Relaxed structures from a DFT study of Sb on P's site at the antiphase boundary on (110) in InP (F-43m)

They can include metastable forms and reference structures, such as a clean host or a free molecule. Learned potentials proposed many of the starting structures, and made any amorphous part.

A guest at one site (In96P95Sb), relaxed in r2SCAN:
192
Lattice="0 11.8138 0 -12.5304 0 0 0 0 33.4291" pbc="T T T"
In -10.442 3.286 1.027
P -4.177 4.746 0.976
P -8.354 4.763 0.982
P -0.001 4.763 0.982
P -8.353 10.673 0.985
P -4.177 10.686 0.984
P -0.002 10.673 0.984
In -6.27 3.281 1.063
In -2.085 3.281 1.063
In -10.442 9.202 1.062
In -6.258 9.207 1.054
In -2.096 9.207 1.054
In -4.177 6.222 3.049
In -8.339 6.275 3.037
In -0.015 6.275 3.037
In -8.351 0.337 3.066
In -4.177 0.33 3.078
In -0.004 0.336 3.066
P -10.442 1.813 3.116
P -6.241 7.719 3.135
P -2.113 7.719 3.135
P -6.264 1.809 3.165
P -2.09 1.809 3.165
P -10.442 7.724 3.155
In -10.442 3.426 5.107
P -8.323 4.822 5.116
P -4.177 4.77 5.14
P -0.031 4.822 5.116
P -8.331 10.632 5.113
P -0.024 10.632 5.113
In -6.246 9.175 5.249
In -2.108 9.175 5.249
P -4.177 10.671 5.156
In -6.268 3.308 5.252
In -2.086 3.308 5.252
In -10.442 9.2 5.267
In -8.176 0.066 7.32
In -0.177 0.067 7.319
In -4.177 0.183 7.342
Sb -10.441 1.694 7.318
P -6.226 1.739 7.348
P -2.126 1.739 7.348
In -12.527 6.084 7.337
In -8.357 6.084 7.337
In -4.177 6.077 7.333
P -10.442 7.628 7.357
P -6.262 7.616 7.36
P -2.092 7.616 7.36
P -6.267 2.696 9.349
P -2.086 2.696 9.349
P -10.441 8.612 9.347
In -4.176 4.231 9.373
In -8.337 4.267 9.409
In -0.016 4.267 9.409
P -6.24 8.57 9.366
P -2.112 8.571 9.366
In -8.319 10.104 9.393
In -4.176 10.136 9.371
In -0.034 10.104 9.393
P -10.442 2.8 9.566
In -6.266 1.119 11.437
In -2.086 1.119 11.437
In -10.441 7.039 11.444
In -10.441 1.124 11.519
In -6.241 7.026 11.466
In -2.111 7.026 11.466
P -4.176 5.539 11.566
P -8.34 5.593 11.583
P -0.012 5.592 11.583
P -12.528 11.466 11.554
P -8.355 11.466 11.554
P -4.176 11.469 11.55
P -6.269 2.613 13.533
P -2.083 2.613 13.533
P -10.441 8.532 13.539
P -6.256 8.536 13.545
P -2.096 8.536 13.545
P -10.441 2.626 13.592
In -8.351 4.097 13.642
In -4.176 4.077 13.642
In -0.001 4.096 13.642
In -8.351 10.001 13.634
In -4.176 10.015 13.639
In -0.001 10.001 13.634
In -6.269 1.145 15.634
In -2.083 1.145 15.634
In -10.441 7.052 15.632
In -6.261 7.053 15.634
In -2.091 7.053 15.634
In -10.441 1.142 15.668
P -8.35 5.581 15.715
P -4.176 5.573 15.708
P -0.002 5.581 15.715
P -12.529 11.481 15.713
P -8.353 11.481 15.713
P -4.176 11.493 15.714
P -10.441 2.63 17.743
P -6.266 2.626 17.721
P -2.086 2.626 17.721
P -10.441 8.531 17.721
P -6.262 8.531 17.723
P -2.09 8.531 17.723
In -8.352 4.102 17.804
In -4.176 4.099 17.799
In 0 4.102 17.804
In -8.352 10.002 17.801
In -4.176 10.008 17.799
In -0.001 10.002 17.801
In -10.441 1.14 19.807
In -6.265 1.143 19.795
In -2.087 1.143 19.795
In -10.441 7.05 19.796
In -6.263 7.05 19.797
In -2.089 7.05 19.797
P -8.352 5.579 19.897
P -4.176 5.575 19.893
P 0 5.579 19.897
P -8.352 11.482 19.894
P -4.176 11.485 19.893
P 0 11.482 19.894
P -10.441 2.617 21.875
P -6.265 2.616 21.869
P -2.087 2.616 21.869
P -10.441 8.524 21.869
P -6.263 8.523 21.87
P -2.089 8.524 21.87
In -8.353 4.081 21.986
In -4.176 4.08 21.984
In 0 4.081 21.986
In -8.352 9.987 21.985
In -4.176 9.99 21.985
In 0 9.987 21.985
In -10.442 1.288 24.05
In -6.266 1.29 24.047
In -2.087 1.29 24.047
In -10.442 7.197 24.047
In -6.264 7.196 24.047
In -2.089 7.196 24.047
P -8.353 5.661 24.067
P -4.177 5.658 24.067
P 0 5.661 24.067
P -8.353 11.566 24.067
P -4.177 11.568 24.067
P 0 11.566 24.067
In -10.442 3.146 26.073
In -6.266 3.144 26.077
In -2.088 3.144 26.077
P -8.353 4.682 26.057
P -4.177 4.68 26.057
P 0 4.682 26.057
In -10.442 9.052 26.076
In -6.264 9.052 26.076
In -2.09 9.052 26.076
P -8.353 10.587 26.057
P -4.177 10.59 26.057
P -0.001 10.587 26.057
In -8.353 0.352 28.139
In -4.177 0.354 28.14
In -0.001 0.352 28.139
In -8.353 6.262 28.137
In -4.177 6.259 28.138
In -0.001 6.262 28.137
P -10.442 1.817 28.248
P -6.266 1.818 28.256
P -2.088 1.819 28.256
P -10.442 7.725 28.254
P -6.264 7.725 28.253
P -2.09 7.725 28.253
P -8.354 4.768 30.228
P -4.177 4.764 30.231
P 0 4.768 30.228
P -8.353 10.668 30.229
P -4.177 10.673 30.232
P -0.001 10.668 30.228
In -10.442 3.295 30.314
In -6.267 3.294 30.328
In -2.087 3.294 30.328
In -10.442 9.196 30.329
In -6.264 9.198 30.327
In -2.091 9.198 30.327
In -8.354 0.332 32.321
In -4.177 0.343 32.322
In -0.001 0.332 32.321
In -8.352 6.243 32.323
In -4.177 6.24 32.326
In -0.002 6.243 32.323
P -10.442 1.805 32.378
P -6.269 1.809 32.4
P -2.085 1.809 32.4
P -10.442 7.716 32.406
P -6.264 7.717 32.402
P -2.091 7.717 32.402

A guest at one site (In96P95Sb), relaxed in r2SCAN:
192
Lattice="0 11.8138 0 -12.5304 0 0 0 0 33.4291" pbc="T T T"
P 0 4.758 0.928
P -8.352 4.759 0.989
P -4.178 4.76 0.989
In -10.425 9.221 1.04
In -2.105 9.221 1.04
P -8.329 10.666 0.961
P -4.201 10.666 0.961
P 0 10.674 0.983
In -10.438 3.285 1.069
In -6.265 3.281 1.074
In -2.093 3.286 1.069
In -6.265 9.166 1.057
In 0 6.356 2.901
In -8.334 0.302 3.051
In -4.196 0.302 3.051
In 0 0.328 3.072
P -10.415 1.769 3.141
P -2.115 1.769 3.141
In -8.358 6.238 3.065
In -4.172 6.238 3.065
P -10.416 7.76 3.136
P -2.114 7.76 3.136
P -6.265 1.802 3.169
P -6.265 7.708 3.167
Sb 0 4.78 5.149
P -8.347 10.668 5.15
P -4.183 10.668 5.15
P -8.326 4.777 5.153
P -4.204 4.777 5.153
P 0 10.672 5.151
In -10.298 3.181 5.279
In -2.233 3.181 5.279
In -6.265 3.305 5.264
In -10.442 9.208 5.27
In -6.265 9.194 5.27
In -2.089 9.208 5.27
In 0 0.167 7.338
In -8.362 6.091 7.344
In -4.169 6.091 7.344
In -8.319 0.148 7.351
In -4.211 0.148 7.351
P -10.413 1.665 7.385
P -6.265 1.726 7.353
P -2.117 1.665 7.385
P -6.265 7.621 7.366
P -10.425 7.67 7.397
P -2.105 7.67 7.398
In 0 6.205 7.502
P -6.265 2.7 9.348
P -10.439 2.692 9.35
P -2.092 2.692 9.35
In -8.355 4.234 9.372
In -4.176 4.234 9.372
In 0 4.233 9.405
P -10.422 8.642 9.389
P -6.265 8.58 9.369
P -2.108 8.642 9.389
In -8.322 10.145 9.403
In -4.208 10.145 9.403
In 0 10.156 9.394
In -10.44 1.132 11.448
In -6.265 1.14 11.449
In -2.09 1.132 11.448
In -10.443 7.032 11.449
In -6.265 7.011 11.45
In -2.088 7.032 11.449
P -8.36 5.557 11.556
P -4.171 5.557 11.556
P 0 5.562 11.585
P -8.348 11.487 11.569
P -4.183 11.486 11.569
P 0 11.485 11.568
P -10.443 2.623 13.543
P -6.265 2.631 13.541
P -2.087 2.622 13.543
P -10.441 8.531 13.539
P -6.265 8.525 13.531
P -2.089 8.531 13.539
In -8.357 4.096 13.638
In -4.173 4.096 13.638
In -8.351 10.002 13.635
In -4.179 10.002 13.635
In 0 10.003 13.636
In 0 4.096 13.657
In -10.441 1.143 15.634
In -6.265 1.147 15.631
In -2.089 1.143 15.634
In -10.442 7.056 15.635
In -6.265 7.054 15.63
In -2.088 7.056 15.635
P -8.354 5.582 15.709
P -4.176 5.582 15.709
P 0 5.584 15.723
P -8.352 11.485 15.71
P -4.178 11.485 15.71
P 0 11.484 15.711
P -10.442 2.626 17.72
P -6.265 2.627 17.718
P -2.088 2.626 17.72
P -10.441 8.535 17.722
P -6.265 8.532 17.719
P -2.089 8.535 17.722
In -8.354 4.101 17.796
In -4.176 4.101 17.796
In 0 4.099 17.805
In -8.352 10.007 17.799
In -4.178 10.007 17.799
In 0 10.007 17.8
In -10.441 1.143 19.793
In -6.265 1.145 19.793
In -2.089 1.143 19.793
In -6.265 7.05 19.793
In -10.441 7.05 19.794
In -2.089 7.051 19.794
P -8.354 5.577 19.891
P -4.176 5.577 19.891
P 0 5.579 19.894
P -8.352 11.485 19.891
P -4.178 11.485 19.891
P 0 11.486 19.892
P -10.442 2.616 21.866
P -6.265 2.618 21.866
P -2.089 2.616 21.866
P -10.441 8.525 21.866
P -6.265 8.523 21.866
P -2.089 8.525 21.866
In -8.354 4.082 21.982
In -4.176 4.082 21.982
In 0 4.08 21.981
In -8.353 9.989 21.982
In -4.178 9.989 21.982
In 0 9.989 21.982
In -10.441 1.29 24.044
In -6.265 1.291 24.044
In -2.089 1.29 24.044
In -10.442 7.197 24.043
In -6.265 7.196 24.044
In -2.088 7.197 24.043
P -8.354 5.66 24.064
P -4.176 5.66 24.064
P 0 5.66 24.058
P -8.353 11.568 24.063
P -4.178 11.568 24.063
P 0 11.568 24.064
P 0 4.682 26.047
In -10.442 3.145 26.074
In -6.265 3.146 26.074
In -2.089 3.145 26.074
P -8.354 4.682 26.055
P -4.176 4.682 26.055
In -10.441 9.053 26.071
In -6.265 9.051 26.074
In -2.089 9.053 26.071
P -8.352 10.588 26.052
P -4.178 10.588 26.052
P 0 10.588 26.053
In -8.351 0.352 28.134
In -4.179 0.352 28.134
In 0 0.351 28.137
In -8.355 6.262 28.136
In -4.175 6.262 28.136
In 0 6.264 28.12
P -10.442 7.728 28.249
P -2.088 7.728 28.25
P -10.441 1.814 28.25
P -6.265 1.82 28.253
P -2.089 1.814 28.25
P -6.265 7.725 28.253
P -8.357 4.764 30.226
P -4.173 4.764 30.226
P 0 4.757 30.197
P -8.351 10.672 30.227
P -4.179 10.672 30.227
P 0 10.672 30.232
In -10.442 3.287 30.323
In -6.265 3.299 30.322
In -2.089 3.287 30.323
In -10.44 9.2 30.324
In -6.265 9.196 30.328
In -2.09 9.2 30.324
In -8.346 0.345 32.314
In -4.184 0.345 32.314
In 0 0.339 32.325
In -8.359 6.235 32.324
In -4.172 6.235 32.324
In 0 6.239 32.278
P -10.44 1.811 32.403
P -6.265 1.823 32.399
P -2.09 1.811 32.403
P -10.443 7.715 32.396
P -6.265 7.699 32.394
P -2.087 7.715 32.396

A guest at one site (In96P95Sb), relaxed in r2SCAN:
192
Lattice="0 11.8138 0 -12.5304 0 0 0 0 33.4291" pbc="T T T"
In -10.442 3.385 0.932
P -4.176 4.749 0.991
P -8.325 4.799 0.966
P -0.028 4.799 0.966
In -6.241 9.152 1.049
In -2.112 9.152 1.049
P -8.326 10.615 0.959
P -0.026 10.615 0.958
P -4.176 10.66 0.995
In -6.268 3.276 1.068
In -2.085 3.276 1.068
In -10.441 9.178 1.068
In -8.206 0.206 3.068
In -0.147 0.205 3.068
In -4.177 0.326 3.077
In -8.351 6.243 3.072
In -4.176 6.224 3.073
In -0.001 6.243 3.072
Sb -10.442 1.803 3.199
P -6.237 1.809 3.174
P -2.116 1.809 3.174
P -10.442 7.713 3.17
P -6.256 7.708 3.17
P -2.097 7.708 3.17
P -8.323 4.818 5.185
P -4.176 4.764 5.159
P -0.029 4.818 5.184
P -8.324 10.629 5.185
P -0.029 10.629 5.186
P -4.176 10.666 5.157
In -6.268 3.299 5.278
In -2.085 3.299 5.278
In -10.442 9.198 5.271
In -6.243 9.172 5.292
In -2.109 9.172 5.292
In -10.441 3.43 5.44
In -12.528 0.196 7.337
In -8.356 0.196 7.337
In -4.176 0.183 7.335
P -6.264 1.724 7.362
P -2.089 1.724 7.362
P -10.442 1.75 7.409
In -8.338 6.118 7.37
In -4.177 6.071 7.353
In -0.015 6.118 7.37
P -10.442 7.636 7.372
P -6.246 7.628 7.393
P -2.108 7.628 7.393
P -10.442 2.704 9.407
P -6.27 2.699 9.356
P -2.083 2.699 9.356
In -12.527 4.243 9.387
In -8.357 4.243 9.387
In -4.177 4.226 9.383
P -10.442 8.619 9.36
P -6.259 8.627 9.37
P -2.094 8.627 9.37
In -12.527 10.159 9.375
In -8.356 10.159 9.375
In -4.177 10.165 9.386
In -6.269 1.13 11.445
In -2.084 1.13 11.445
In -10.442 7.039 11.443
In -6.262 7.041 11.446
In -2.091 7.041 11.446
In -10.442 1.123 11.472
P -8.351 5.577 11.561
P -4.177 5.57 11.553
P -0.002 5.577 11.561
P -8.353 11.474 11.562
P -4.177 11.487 11.564
P -0.001 11.474 11.562
P -10.442 2.63 13.549
P -6.266 2.629 13.534
P -2.087 2.629 13.534
P -10.442 8.532 13.536
P -6.263 8.533 13.539
P -2.091 8.533 13.539
In -8.353 4.103 13.635
In -4.177 4.101 13.63
In -0.001 4.103 13.635
In -8.352 10.003 13.635
In -4.177 10.009 13.634
In -0.001 10.003 13.635
In -10.442 1.149 15.636
In -6.266 1.151 15.627
In -2.088 1.151 15.627
In -10.442 7.056 15.63
In -6.264 7.056 15.631
In -2.09 7.056 15.631
P -8.353 5.584 15.709
P -4.177 5.581 15.707
P -0.001 5.584 15.709
P -8.353 11.489 15.707
P -4.177 11.492 15.707
P 0 11.489 15.707
P -10.442 2.63 17.72
P -6.266 2.629 17.716
P -2.088 2.629 17.716
P -10.442 8.537 17.717
P -6.264 8.536 17.717
P -2.09 8.536 17.717
In -8.353 4.103 17.795
In -4.177 4.101 17.794
In 0 4.103 17.795
In -8.353 10.009 17.794
In -4.177 10.011 17.794
In -0.001 10.009 17.794
In -10.442 1.144 19.789
In -6.266 1.145 19.789
In -2.088 1.145 19.789
In -10.442 7.052 19.79
In -6.265 7.052 19.79
In -2.089 7.052 19.79
P -8.353 5.58 19.888
P -4.177 5.578 19.888
P 0 5.58 19.888
P -8.354 11.486 19.888
P -4.177 11.487 19.888
P 0 11.486 19.888
P -10.442 2.618 21.86
P -6.266 2.617 21.863
P -2.088 2.617 21.863
P -10.442 8.525 21.863
P -6.264 8.525 21.863
P -2.089 8.525 21.863
In -8.354 4.082 21.978
In -4.177 4.081 21.978
In 0 4.082 21.978
In -8.353 9.989 21.978
In -4.177 9.99 21.978
In -0.001 9.989 21.978
In -10.442 1.287 24.035
In -6.266 1.289 24.042
In -2.088 1.29 24.042
In -10.442 7.196 24.04
In -6.264 7.196 24.039
In -2.09 7.196 24.039
P -8.353 5.661 24.058
P -4.177 5.658 24.061
P -0.001 5.661 24.058
P -8.353 11.565 24.061
P -4.177 11.568 24.061
P 0 11.565 24.061
P -8.354 4.683 26.048
P 0 4.683 26.048
P -8.353 10.583 26.049
P 0 10.583 26.049
In -10.442 3.147 26.056
In -6.267 3.145 26.071
In -2.087 3.145 26.071
P -4.177 4.679 26.051
In -10.442 9.047 26.072
In -6.263 9.049 26.069
In -2.091 9.049 26.069
P -4.177 10.588 26.051
In -8.354 0.346 28.131
In 0 0.346 28.131
In -4.177 0.357 28.131
In -8.352 6.259 28.132
In -4.177 6.256 28.136
In -0.001 6.259 28.132
P -10.442 1.811 28.225
P -6.269 1.814 28.247
P -2.084 1.814 28.247
P -6.263 7.724 28.248
P -2.09 7.724 28.248
P -10.442 7.723 28.252
P -4.176 4.742 30.217
P -8.353 4.76 30.222
P 0 4.76 30.222
P -8.352 10.669 30.228
P -4.176 10.682 30.225
P 0 10.669 30.228
In -10.442 3.284 30.29
In -6.27 3.28 30.324
In -2.083 3.28 30.324
In -10.442 9.198 30.325
In -6.258 9.204 30.316
In -2.095 9.204 30.316
In -8.35 0.329 32.328
In -4.176 0.325 32.334
In -0.003 0.329 32.328
In -4.176 6.207 32.313
In -8.338 6.259 32.302
In -0.015 6.259 32.302
P -10.442 1.804 32.359
P -6.264 1.803 32.406
P -2.089 1.803 32.406
P -10.442 7.711 32.397
P -6.241 7.706 32.375
P -2.112 7.706 32.375

A guest at one site (In96P95Sb), relaxed in r2SCAN:
192
Lattice="0 11.8138 0 -12.5304 0 0 0 0 33.4291" pbc="T T T"
P -8.325 4.763 0.999
P -4.203 4.763 0.999
Sb 0.001 4.764 0.985
P -12.529 10.666 1
P -8.345 10.66 0.997
P -4.183 10.66 0.997
In -10.297 3.162 1.085
In -2.231 3.162 1.085
In -6.264 3.28 1.076
In -10.441 9.193 1.075
In -6.264 9.177 1.076
In -2.087 9.193 1.075
In -12.529 0.323 3.084
In -8.328 0.296 3.099
In -4.199 0.296 3.099
In -8.355 6.236 3.084
In -4.173 6.236 3.084
P -10.414 1.759 3.213
P -6.264 1.803 3.176
P -2.114 1.759 3.212
In -12.529 6.355 3.227
P -6.264 7.708 3.178
P -10.41 7.761 3.207
P -2.118 7.761 3.207
P -8.351 4.769 5.161
P -4.177 4.769 5.16
P 0.001 4.772 5.209
P -8.326 10.673 5.19
P -4.202 10.673 5.19
P 0.001 10.677 5.17
In -10.437 3.304 5.275
In -6.264 3.299 5.271
In -2.091 3.304 5.275
In -10.424 9.236 5.303
In -6.264 9.18 5.291
In -2.105 9.236 5.303
In 0.001 0.193 7.346
In -8.361 6.089 7.345
In -4.168 6.089 7.345
In -8.346 0.2 7.357
In -4.183 0.2 7.357
P -10.441 1.729 7.366
P -6.264 1.739 7.371
P -2.088 1.729 7.366
In 0.001 6.097 7.384
P -10.442 7.636 7.371
P -6.264 7.613 7.374
P -2.086 7.636 7.371
P -10.442 2.702 9.36
P -6.264 2.715 9.362
P -2.087 2.702 9.36
In -8.358 4.242 9.38
In -4.17 4.242 9.38
In 0.001 4.238 9.401
P -10.44 8.614 9.362
P -6.264 8.609 9.356
P -2.089 8.614 9.362
In -8.351 10.15 9.378
In -4.178 10.15 9.378
In 0.001 10.151 9.377
In -10.441 1.124 11.442
In -6.265 1.13 11.441
In -2.088 1.124 11.442
In -10.442 7.036 11.444
In -6.265 7.035 11.441
In -2.087 7.036 11.444
P -8.354 5.571 11.557
P -4.175 5.571 11.557
P 0.001 5.571 11.571
P -8.351 11.476 11.557
P -4.178 11.476 11.557
P 0.001 11.475 11.557
P -10.441 2.623 13.532
P -6.265 2.625 13.532
P -2.088 2.623 13.532
P -10.441 8.532 13.534
P -6.265 8.53 13.532
P -2.088 8.532 13.534
In -8.354 4.097 13.63
In -4.176 4.097 13.629
In 0.001 4.094 13.638
In -8.352 10.004 13.631
In -4.178 10.004 13.631
In 0.001 10.003 13.631
In -10.441 1.146 15.626
In -6.265 1.148 15.626
In -2.089 1.146 15.626
In -10.441 7.054 15.626
In -6.265 7.053 15.626
In -2.088 7.054 15.626
P -8.353 5.58 15.704
P -4.176 5.58 15.703
P 0.001 5.581 15.707
P -8.352 11.487 15.704
P -4.177 11.487 15.704
P 0.001 11.487 15.704
P -10.441 2.626 17.713
P -6.265 2.628 17.713
P -2.088 2.626 17.713
P -10.441 8.535 17.713
P -6.265 8.532 17.713
P -2.088 8.535 17.713
In -8.353 4.1 17.791
In -4.176 4.1 17.791
In 0.001 4.099 17.792
In -8.352 10.007 17.792
In -4.177 10.007 17.791
In 0.001 10.008 17.792
In -10.441 1.143 19.787
In -6.265 1.145 19.787
In -2.089 1.143 19.787
In -6.265 7.049 19.787
In -10.441 7.051 19.786
In -2.088 7.051 19.786
P -8.353 5.577 19.885
P -4.176 5.577 19.885
P 0.001 5.579 19.881
P -8.352 11.485 19.884
P -4.177 11.485 19.884
P 0.001 11.486 19.885
P -10.441 2.615 21.861
P -6.264 2.618 21.861
P -2.088 2.615 21.861
P -10.441 8.526 21.857
P -6.264 8.522 21.86
P -2.088 8.526 21.857
In -8.354 4.082 21.976
In -4.175 4.082 21.976
In 0.001 4.079 21.967
In -8.351 9.989 21.975
In -4.177 9.989 21.974
In 0.001 9.989 21.975
In -10.441 1.287 24.039
In -6.264 1.291 24.039
In -2.088 1.287 24.039
P 0.001 5.662 24.039
In -10.442 7.199 24.035
In -6.264 7.197 24.039
In -2.087 7.199 24.034
P -8.354 5.662 24.058
P -4.174 5.662 24.058
P -8.351 11.566 24.056
P -4.178 11.566 24.056
P 0.001 11.565 24.06
P -8.356 4.681 26.046
P -4.172 4.68 26.046
P 0.001 4.68 26.025
P -8.351 10.59 26.048
P -4.177 10.59 26.048
In -10.441 3.142 26.068
In -2.087 3.142 26.068
In -6.264 3.151 26.065
In -10.439 9.052 26.067
In -6.264 9.051 26.071
In -2.089 9.052 26.067
P 0.001 10.589 26.051
In -12.529 0.358 28.133
In -8.345 0.364 28.123
In -4.183 0.364 28.123
In -8.358 6.252 28.133
In -4.17 6.252 28.133
In 0.001 6.26 28.09
P -6.264 1.834 28.246
P -10.441 7.725 28.245
P -6.264 7.707 28.24
P -2.087 7.725 28.245
P -10.439 1.821 28.251
P -2.088 1.821 28.251
P -12.529 4.76 30.168
P -8.352 4.761 30.233
P -4.176 4.762 30.232
P -12.529 10.676 30.224
P -8.326 10.668 30.201
P -4.202 10.668 30.201
In -10.437 3.288 30.333
In -6.264 3.285 30.336
In -2.091 3.288 30.333
In -10.423 9.226 30.302
In -6.264 9.168 30.317
In -2.105 9.226 30.302
In -12.529 6.353 32.16
In -12.529 0.323 32.333
In -8.331 0.298 32.311
In -4.197 0.298 32.311
In -8.357 6.234 32.328
In -4.17 6.234 32.328
P -10.413 1.763 32.384
P -6.264 1.8 32.411
P -2.114 1.763 32.384
P -6.264 7.705 32.408
P -10.415 7.758 32.378
P -2.113 7.758 32.378
